Relaxed structures: R-3c Zr3O(10-11) on Pnma GeSe(001)

4 cells of Zr3O(10-11) on 3 of GeSe(001), with [10-1-2] along [100]; the film is strained by +0.6% and +0.4% in the plane and −0.4% along its normal. The learned potential PET-MAD placed the film on the substrate, for up to three pairs of terminations. DFT then relaxed up to 6 Å on each side of the interface, with the rest of the substrate held and the rest of the film rigid, and the same atoms of each slab alone.

The strained slab of R-3c Zr3O(10-11) alone (20 O and 60 Zr atoms), relaxed in r2SCAN+rVV10:
80
Lattice="0 10.9043 0 -11.3563 0 0 0 0 24" pbc="T T F"
Zr -10.141 0.5 6.811
Zr -4.462 0.5 6.811
Zr -7.301 5.952 6.811
Zr -1.624 5.952 6.811
Zr -6.578 2.839 7.475
Zr -0.9 2.839 7.475
Zr -9.417 8.291 7.476
Zr -3.739 8.291 7.476
O -8.336 4.303 7.738
O -2.658 4.303 7.738
O -11.175 9.755 7.738
O -5.497 9.756 7.738
Zr -10.243 5.412 8.169
Zr -4.565 5.412 8.169
Zr -7.404 10.864 8.169
Zr -1.726 10.864 8.169
Zr -9.193 2.488 8.918
Zr -3.515 2.488 8.918
Zr -6.354 7.94 8.918
Zr -0.676 7.94 8.918
Zr -7.329 4.967 9.666
Zr -1.651 4.967 9.666
Zr -10.168 10.419 9.666
Zr -4.49 10.419 9.666
O -8.323 0.741 10.104
O -2.645 0.741 10.104
O -11.162 6.193 10.104
O -5.484 6.193 10.104
Zr -6.464 1.95 10.507
Zr -0.786 1.95 10.507
Zr -9.303 7.402 10.507
Zr -3.625 7.402 10.507
Zr -10.272 4.442 11.249
Zr -4.593 4.442 11.249
Zr -7.433 9.895 11.249
Zr -1.754 9.895 11.249
Zr -9.282 1.499 11.997
Zr -3.603 1.499 11.997
Zr -6.443 6.952 11.997
Zr -0.764 6.952 11.997
O -11.16 2.733 12.415
O -5.482 2.733 12.415
O -8.321 8.185 12.415
O -2.643 8.185 12.415
Zr -7.367 3.97 12.823
Zr -1.689 3.97 12.823
Zr -10.206 9.422 12.823
Zr -4.528 9.422 12.823
Zr -6.381 1.019 13.589
Zr -0.703 1.019 13.589
Zr -9.22 6.471 13.589
Zr -3.542 6.471 13.589
Zr -10.188 3.512 14.309
Zr -4.51 3.512 14.309
Zr -7.349 8.965 14.309
Zr -1.671 8.965 14.309
O -8.362 4.72 14.739
O -2.683 4.72 14.739
O -11.201 10.172 14.739
O -5.523 10.172 14.739
Zr -9.335 0.427 15.153
Zr -3.656 0.427 15.153
Zr -6.495 5.879 15.153
Zr -0.817 5.879 15.153
Zr -7.459 2.954 15.866
Zr -1.781 2.954 15.866
Zr -10.299 8.406 15.866
Zr -4.62 8.406 15.866
Zr -6.633 0.028 16.589
Zr -0.955 0.028 16.589
Zr -9.472 5.481 16.589
Zr -3.794 5.481 16.589
O -8.31 1.297 16.991
O -2.632 1.297 16.991
O -11.149 6.749 16.991
O -5.471 6.749 16.991
Zr -10.122 2.324 17.202
Zr -4.444 2.324 17.202
Zr -7.283 7.776 17.202
Zr -1.605 7.776 17.202

The interface (60 Ge, 20 O, 60 Se and 60 Zr atoms), relaxed in r2SCAN+rVV10:
200
Lattice="0 10.9043 0 -11.3563 0 0 0 0 48" pbc="T T F"
Ge -8.517 0.512 6.507
Ge -4.731 0.512 6.507
Ge -0.946 0.512 6.507
Se -8.52 9.196 7.787
Se -4.735 9.196 7.787
Se -0.949 9.196 7.787
Se -10.409 1.534 7.867
Se -6.623 1.534 7.867
Se -2.838 1.534 7.867
Ge -10.413 4.102 8.332
Ge -6.627 4.102 8.332
Ge -2.842 4.102 8.332
Ge -10.414 9.579 9.467
Ge -6.628 9.579 9.467
Ge -2.843 9.579 9.467
Se -8.52 3.809 10
Se -4.735 3.809 10
Se -0.949 3.809 10
Se -10.409 7.088 10.082
Se -6.623 7.088 10.082
Se -2.838 7.088 10.082
Ge -8.517 1.29 10.652
Ge -4.731 1.29 10.652
Ge -0.946 1.29 10.652
Ge -8.515 6.818 11.777
Ge -4.73 6.818 11.777
Ge -0.944 6.818 11.777
Se -10.41 1.612 12.339
Se -6.625 1.612 12.339
Se -2.839 1.612 12.339
Se -8.517 9.292 12.442
Se -4.732 9.292 12.442
Se -0.946 9.292 12.442
Ge -10.41 4.108 12.922
Ge -6.625 4.108 12.922
Ge -2.839 4.108 12.922
Ge -10.41 9.56 14.144
Ge -6.625 9.56 14.144
Ge -2.839 9.56 14.144
Se -8.517 3.84 14.624
Se -4.732 3.84 14.624
Se -0.946 3.84 14.624
Se -10.41 7.064 14.727
Se -6.625 7.064 14.727
Se -2.839 7.064 14.727
Ge -8.517 1.344 15.207
Ge -4.732 1.344 15.207
Ge -0.946 1.344 15.207
Ge -8.517 6.796 16.43
Ge -4.732 6.796 16.43
Ge -0.946 6.796 16.43
Se -10.41 1.612 16.91
Se -6.625 1.612 16.91
Se -2.839 1.612 16.91
Se -8.517 9.292 17.013
Se -4.732 9.292 17.013
Se -0.946 9.292 17.013
Ge -10.41 4.108 17.493
Ge -6.625 4.108 17.493
Ge -2.839 4.108 17.493
Ge -10.41 9.56 18.715
Ge -6.625 9.56 18.715
Ge -2.839 9.56 18.715
Se -8.517 3.84 19.195
Se -4.732 3.84 19.195
Se -0.946 3.84 19.195
Se -10.41 7.064 19.298
Se -6.625 7.064 19.298
Se -2.839 7.064 19.298
Ge -8.517 1.344 19.778
Ge -4.732 1.344 19.778
Ge -0.946 1.344 19.778
Ge -8.517 6.796 21.001
Ge -4.732 6.796 21.001
Ge -0.946 6.796 21.001
Se -10.41 1.612 21.481
Se -6.625 1.612 21.481
Se -2.839 1.612 21.481
Se -8.517 9.292 21.584
Se -4.732 9.292 21.584
Se -0.946 9.292 21.584
Ge -10.41 4.108 22.064
Ge -6.625 4.108 22.064
Ge -2.839 4.108 22.064
Ge -10.41 9.56 23.287
Ge -6.625 9.56 23.287
Ge -2.839 9.56 23.287
Se -8.517 3.84 23.766
Se -4.732 3.84 23.766
Se -0.946 3.84 23.766
Se -6.602 6.997 23.773
Se -2.796 7.064 23.791
Se -10.45 7.043 23.874
Ge -8.611 1.353 24.369
Ge -0.991 1.356 24.375
Ge -4.742 1.401 24.504
Ge -8.487 6.792 25.496
Ge -4.701 6.802 25.451
Ge -0.966 6.87 25.595
Se -8.44 9.36 25.724
Se -4.761 9.377 25.822
Se -0.968 9.472 25.943
Se -10.458 1.802 26.015
Se -2.859 1.76 26.155
Se -6.785 1.606 26.268
Ge -7.43 3.923 27.11
Ge -10.312 10.4 27.267
Ge -6.658 9.957 27.359
Ge -2.888 10.376 27.369
Se -10.404 7.572 28.107
Se -6.33 6.997 28.256
Ge -5.341 4.593 28.399
Ge -9.14 4.192 28.992
Se -0.825 0.477 29.225
Ge -8.534 6.621 29.317
Se -2.509 7.416 29.707
Se -4.911 1.259 29.785
Zr -7.322 2.547 30.253
Se -8.716 0.156 30.494
Zr -11.215 7.001 30.492
Ge -0.012 4.271 30.568
Zr -5.053 7.455 30.704
O -6.503 8.845 30.714
Zr -1.838 2.192 30.859
O -3.296 3.535 30.852
Ge -5.941 4.776 30.863
Zr -2.744 5.335 31.505
Zr -5.85 10.555 31.581
Zr -11.25 10.653 31.589
Zr -8.702 5.113 31.65
O -0.079 8.642 31.739
O -8.46 3.001 32.004
Zr -7.865 8.099 32.141
Zr -4.683 2.644 32.273
Zr -2.095 8.299 32.314
Zr -10.43 2.647 32.627
O -9.741 6.839 32.615
O -0.909 1.382 32.707
O -3.848 6.875 32.66
O -6.587 1.326 32.772
Zr -8.495 0.114 33.227
Zr -2.784 0.214 33.224
Zr -0.072 5.489 33.243
Zr -5.738 5.774 33.279
Zr -7.434 3.16 33.861
Zr -10.449 8.569 33.862
Zr -4.703 8.63 33.921
Zr -1.843 3.071 34.023
Zr -8.572 6.085 34.648
Zr -2.847 6.099 34.636
Zr -11.329 0.576 34.679
Zr -5.641 0.652 34.669
O -6.66 4.859 35.093
O -0.999 4.86 35.129
O -9.466 10.245 35.073
O -3.803 10.309 35.091
Zr -4.748 3.633 35.511
Zr -7.613 9.022 35.478
Zr -1.956 9.065 35.517
Zr -10.464 3.636 35.556
Zr -8.592 1.12 36.262
Zr -2.914 1.12 36.262
Zr -5.753 6.573 36.262
Zr -0.075 6.573 36.262
Zr -7.606 4.083 36.997
Zr -1.928 4.083 36.997
Zr -10.445 9.535 36.997
Zr -4.767 9.535 36.997
O -9.474 2.854 37.401
O -3.796 2.854 37.401
O -6.635 8.307 37.401
O -0.957 8.307 37.401
Zr -11.348 1.628 37.873
Zr -5.67 1.628 37.873
Zr -8.509 7.081 37.873
Zr -2.831 7.081 37.873
Zr -10.374 4.606 38.578
Zr -4.696 4.606 38.578
Zr -7.535 10.058 38.578
Zr -1.857 10.058 38.578
Zr -8.511 2.148 39.304
Zr -2.833 2.148 39.304
Zr -11.35 7.601 39.304
Zr -5.672 7.601 39.304
O -6.683 0.897 39.766
O -1.005 0.897 39.766
O -9.522 6.349 39.766
O -3.844 6.349 39.766
Zr -7.558 5.068 40.171
Zr -1.88 5.068 40.171
Zr -10.397 10.521 40.171
Zr -4.719 10.521 40.171
Zr -11.237 2.615 40.813
Zr -5.559 2.615 40.813
Zr -8.398 8.067 40.813
Zr -2.72 8.067 40.813
Zr -7.736 0.183 41.511
Zr -2.058 0.183 41.511
Zr -10.575 5.635 41.511
Zr -4.897 5.635 41.511

The strained slab of R-3c Zr3O(10-11) alone (20 O and 60 Zr atoms), relaxed in r2SCAN+rVV10:
80
Lattice="0 10.9043 0 -11.3563 0 0 0 0 24" pbc="T T F"
O -9.089 3.602 6.512
O -3.411 3.602 6.512
O -6.25 9.055 6.512
O -0.572 9.055 6.512
Zr -7.717 2.228 6.967
Zr -2.039 2.228 6.967
Zr -10.556 7.681 6.967
Zr -4.878 7.681 6.967
Zr -8.549 5.292 7.612
Zr -2.871 5.292 7.612
Zr -5.71 10.744 7.612
Zr -0.032 10.744 7.612
Zr -10.506 2.906 8.035
Zr -4.828 2.906 8.035
Zr -7.667 8.358 8.035
Zr -1.989 8.358 8.035
O -6.653 1.543 8.713
O -0.975 1.543 8.713
O -9.492 6.995 8.713
O -3.814 6.995 8.713
Zr -8.547 0.306 9.172
Zr -2.869 0.306 9.172
Zr -5.708 5.758 9.172
Zr -0.03 5.758 9.172
Zr -7.563 3.306 9.875
Zr -1.885 3.306 9.875
Zr -10.402 8.758 9.875
Zr -4.724 8.758 9.875
Zr -11.348 0.829 10.599
Zr -5.669 0.829 10.599
Zr -8.508 6.281 10.599
Zr -2.83 6.281 10.599
O -6.639 5.013 11.057
O -0.961 5.013 11.057
O -9.478 10.466 11.057
O -3.8 10.466 11.057
Zr -10.433 3.782 11.454
Zr -4.755 3.782 11.454
Zr -7.594 9.234 11.454
Zr -1.916 9.234 11.454
Zr -8.576 1.288 12.205
Zr -2.898 1.288 12.205
Zr -5.737 6.74 12.205
Zr -0.059 6.74 12.205
Zr -7.591 4.25 12.939
Zr -1.913 4.25 12.939
Zr -10.43 9.703 12.939
Zr -4.752 9.703 12.939
O -9.458 3.022 13.344
O -3.78 3.022 13.344
O -6.619 8.474 13.344
O -0.941 8.474 13.344
Zr -11.332 1.796 13.816
Zr -5.654 1.796 13.816
Zr -8.493 7.248 13.816
Zr -2.815 7.248 13.816
Zr -10.358 4.774 14.521
Zr -4.68 4.774 14.521
Zr -7.519 10.226 14.521
Zr -1.841 10.226 14.521
Zr -8.495 2.316 15.247
Zr -2.817 2.316 15.247
Zr -11.334 7.768 15.247
Zr -5.656 7.768 15.247
O -6.668 1.064 15.708
O -0.99 1.064 15.708
O -9.507 6.517 15.708
O -3.829 6.517 15.708
Zr -7.542 5.236 16.114
Zr -1.864 5.236 16.114
Zr -10.381 10.688 16.114
Zr -4.703 10.688 16.114
Zr -11.222 2.783 16.756
Zr -5.543 2.783 16.756
Zr -8.382 8.235 16.756
Zr -2.704 8.235 16.756
Zr -7.721 0.351 17.453
Zr -2.042 0.351 17.453
Zr -10.56 5.803 17.453
Zr -4.882 5.803 17.453

The interface (60 Ge, 20 O, 60 Se and 60 Zr atoms), relaxed in r2SCAN+rVV10:
200
Lattice="0 10.9043 0 -11.3563 0 0 0 0 50.4" pbc="T T F"
Ge -8.517 0.512 7.681
Ge -4.731 0.512 7.681
Ge -0.946 0.512 7.681
Se -10.409 1.534 9.041
Se -6.623 1.534 9.041
Se -2.838 1.534 9.041
Se -8.52 9.196 8.961
Se -4.735 9.196 8.961
Se -0.949 9.196 8.961
Ge -10.413 4.102 9.506
Ge -6.627 4.102 9.506
Ge -2.842 4.102 9.506
Ge -10.414 9.579 10.641
Ge -6.628 9.579 10.641
Ge -2.843 9.579 10.641
Se -8.52 3.809 11.175
Se -4.735 3.809 11.175
Se -0.949 3.809 11.175
Se -10.409 7.088 11.256
Se -6.623 7.088 11.256
Se -2.838 7.088 11.256
Ge -8.517 1.29 11.827
Ge -4.731 1.29 11.827
Ge -0.946 1.29 11.827
Ge -8.515 6.818 12.951
Ge -4.73 6.818 12.951
Ge -0.944 6.818 12.951
Se -10.41 1.612 13.513
Se -6.625 1.612 13.513
Se -2.839 1.612 13.513
Se -8.517 9.292 13.616
Se -4.732 9.292 13.616
Se -0.946 9.292 13.616
Ge -10.41 4.108 14.096
Ge -6.625 4.108 14.096
Ge -2.839 4.108 14.096
Ge -10.41 9.56 15.318
Ge -6.625 9.56 15.318
Ge -2.839 9.56 15.318
Se -8.517 3.84 15.798
Se -4.732 3.84 15.798
Se -0.946 3.84 15.798
Se -10.41 7.064 15.901
Se -6.625 7.064 15.901
Se -2.839 7.064 15.901
Ge -8.517 1.344 16.381
Ge -4.732 1.344 16.381
Ge -0.946 1.344 16.381
Ge -8.517 6.796 17.604
Ge -4.732 6.796 17.604
Ge -0.946 6.796 17.604
Se -10.41 1.612 18.084
Se -6.625 1.612 18.084
Se -2.839 1.612 18.084
Se -8.517 9.292 18.187
Se -4.732 9.292 18.187
Se -0.946 9.292 18.187
Ge -10.41 4.108 18.667
Ge -6.625 4.108 18.667
Ge -2.839 4.108 18.667
Ge -10.41 9.56 19.89
Ge -6.625 9.56 19.89
Ge -2.839 9.56 19.89
Se -8.517 3.84 20.369
Se -4.732 3.84 20.369
Se -0.946 3.84 20.369
Se -10.41 7.064 20.473
Se -6.625 7.064 20.473
Se -2.839 7.064 20.473
Ge -8.517 1.344 20.952
Ge -4.732 1.344 20.952
Ge -0.946 1.344 20.952
Ge -8.517 6.796 22.175
Ge -4.732 6.796 22.175
Ge -0.946 6.796 22.175
Se -10.41 1.612 22.655
Se -6.625 1.612 22.655
Se -2.839 1.612 22.655
Se -8.517 9.292 22.758
Se -4.732 9.292 22.758
Se -0.946 9.292 22.758
Ge -10.41 4.108 23.238
Ge -6.625 4.108 23.238
Ge -2.839 4.108 23.238
Ge -10.41 9.56 24.461
Ge -6.625 9.56 24.461
Ge -2.839 9.56 24.461
Se -2.923 7.062 24.751
Se -8.517 3.84 24.941
Se -4.732 3.84 24.941
Se -0.946 3.84 24.941
Se -10.446 7.027 24.886
Se -6.58 7.037 24.945
Ge -0.681 1.334 25.71
Ge -8.443 1.486 25.949
Ge -4.873 1.487 25.95
Ge -1.072 6.539 26.407
Ge -8.531 6.526 26.557
Ge -4.676 6.636 26.561
Se -0.998 9.117 27.137
Se -10.373 1.864 27.404
Se -2.725 1.469 27.505
Se -6.548 2.625 27.49
Se -8.588 9.036 27.479
Se -4.908 9.158 27.485
Se -10.635 5.824 28.633
Ge -10.63 8.441 28.705
Ge -2.867 10.053 28.783
Se -6.577 6.071 28.928
Ge -6.713 8.588 29.175
Ge -6.842 1.929 29.78
Ge -2.192 2.455 29.813
Se -3.229 4.581 30.149
Ge -8.579 4.889 30.121
Se -5.076 0.342 30.422
Ge -11.334 1.88 30.615
Zr -10.675 6.919 31.002
Zr -8.903 2.267 31.539
Ge -6.346 3.933 31.543
Zr -6.387 6.817 31.497
Se -9.521 9.672 31.452
Ge -11.165 4.132 31.843
Zr -3.912 2.315 31.869
Se -1.625 7.944 32.021
O -2.296 0.833 32.449
O -7.611 0.859 32.452
O -4.596 6.295 32.454
Zr -0.567 10.492 32.498
Zr -2.665 5.208 32.718
Zr -6.075 10.285 32.747
Zr -8.54 5.133 32.902
O -10.233 6.494 33.002
Zr -1.172 2.457 33.511
Zr -3.931 8.044 33.473
Zr -9.285 8.188 33.598
Zr -6.756 2.389 33.727
Zr -8.817 0.113 34.075
Zr -5.629 5.342 34.149
Zr -3.171 0.071 34.177
Zr -11.349 5.418 34.446
O -10.611 9.701 34.502
O -1.901 4.271 34.645
O -4.97 9.671 34.629
O -7.561 4.237 34.714
Zr -9.529 3.046 35.05
Zr -3.789 3.069 35.12
Zr -6.716 8.375 35.125
Zr -1.097 8.495 35.054
Zr -0.088 0.53 35.764
Zr -2.851 5.983 35.838
Zr -5.754 0.519 35.861
Zr -8.46 5.894 35.938
Zr -6.634 3.48 36.616
Zr -0.984 3.477 36.587
Zr -9.537 8.962 36.557
Zr -3.879 8.956 36.575
O -10.493 2.227 36.955
O -4.8 2.235 37.008
O -7.666 7.71 37.017
O -1.978 7.729 36.97
Zr -8.618 1.036 37.415
Zr -2.939 1.036 37.415
Zr -5.779 6.489 37.415
Zr -0.1 6.489 37.415
Zr -9.603 3.98 38.151
Zr -3.925 3.98 38.151
Zr -6.764 9.432 38.151
Zr -1.086 9.432 38.151
Zr -5.805 1.485 38.895
Zr -0.127 1.485 38.895
Zr -8.645 6.937 38.895
Zr -2.966 6.937 38.895
O -7.656 0.275 39.299
O -1.978 0.275 39.299
O -10.495 5.727 39.299
O -4.817 5.727 39.299
Zr -6.697 4.526 39.693
Zr -1.019 4.526 39.693
Zr -9.536 9.979 39.693
Zr -3.858 9.979 39.693
Zr -8.514 2.029 40.539
Zr -2.836 2.029 40.539
Zr -11.353 7.481 40.539
Zr -5.675 7.481 40.539
Zr -9.543 4.94 41.189
Zr -3.865 4.94 41.189
Zr -6.704 10.393 41.189
Zr -1.026 10.393 41.189
O -7.659 3.807 41.647
O -1.981 3.807 41.647
O -10.498 9.259 41.647
O -4.82 9.259 41.647
Zr -5.803 2.455 41.868
Zr -0.125 2.455 41.868
Zr -8.642 7.907 41.868
Zr -2.964 7.907 41.868
Zr -6.568 5.397 42.61
Zr -0.889 5.397 42.61
Zr -9.407 10.849 42.61
Zr -3.728 10.849 42.61

The strained slab of R-3c Zr3O(10-11) alone (20 O and 60 Zr atoms), relaxed in r2SCAN+rVV10:
80
Lattice="0 10.9043 0 -11.3563 0 0 0 0 24" pbc="T T F"
Zr -9.37 1.908 6.751
Zr -3.692 1.908 6.751
Zr -6.531 7.36 6.751
Zr -0.853 7.36 6.751
O -7.56 0.899 7.008
O -1.882 0.899 7.008
O -10.399 6.351 7.008
O -4.721 6.351 7.008
Zr -8.663 5.14 7.41
Zr -2.985 5.14 7.41
Zr -5.825 10.592 7.41
Zr -0.147 10.592 7.41
Zr -6.763 2.541 8.155
Zr -1.085 2.541 8.155
Zr -9.602 7.993 8.155
Zr -3.924 7.993 8.155
Zr -8.593 0.009 8.81
Zr -2.915 0.009 8.81
Zr -5.754 5.461 8.81
Zr -0.076 5.461 8.81
O -7.619 4.311 9.222
O -1.941 4.311 9.222
O -10.459 9.763 9.222
O -4.78 9.763 9.222
Zr -9.468 3.062 9.652
Zr -3.79 3.062 9.652
Zr -6.629 8.514 9.652
Zr -0.951 8.514 9.652
Zr -11.341 0.592 10.413
Zr -5.663 0.592 10.413
Zr -8.502 6.045 10.413
Zr -2.824 6.045 10.413
Zr -6.626 3.554 11.169
Zr -0.948 3.554 11.169
Zr -9.465 9.006 11.169
Zr -3.787 9.006 11.169
O -10.431 2.313 11.577
O -4.753 2.313 11.577
O -7.592 7.765 11.577
O -1.914 7.765 11.577
Zr -8.557 1.086 12.001
Zr -2.879 1.086 12.001
Zr -5.718 6.538 12.001
Zr -0.04 6.538 12.001
Zr -9.543 4.03 12.737
Zr -3.864 4.03 12.737
Zr -6.703 9.482 12.737
Zr -1.025 9.482 12.737
Zr -5.745 1.535 13.481
Zr -0.067 1.535 13.481
Zr -8.584 6.987 13.481
Zr -2.906 6.987 13.481
O -7.596 0.324 13.885
O -1.917 0.324 13.885
O -10.435 5.777 13.885
O -4.756 5.777 13.885
Zr -6.636 4.576 14.279
Zr -0.958 4.576 14.279
Zr -9.476 10.028 14.279
Zr -3.797 10.028 14.279
Zr -8.453 2.078 15.125
Zr -2.775 2.078 15.125
Zr -11.292 7.531 15.125
Zr -5.614 7.531 15.125
Zr -9.483 4.99 15.774
Zr -3.804 4.99 15.774
Zr -6.644 10.442 15.774
Zr -0.965 10.442 15.774
O -7.599 3.856 16.233
O -1.921 3.856 16.233
O -10.438 9.309 16.233
O -4.76 9.309 16.233
Zr -5.742 2.504 16.454
Zr -0.064 2.504 16.454
Zr -8.581 7.956 16.454
Zr -2.903 7.956 16.454
Zr -6.507 5.446 17.196
Zr -0.829 5.446 17.196
Zr -9.346 10.899 17.196
Zr -3.668 10.899 17.196
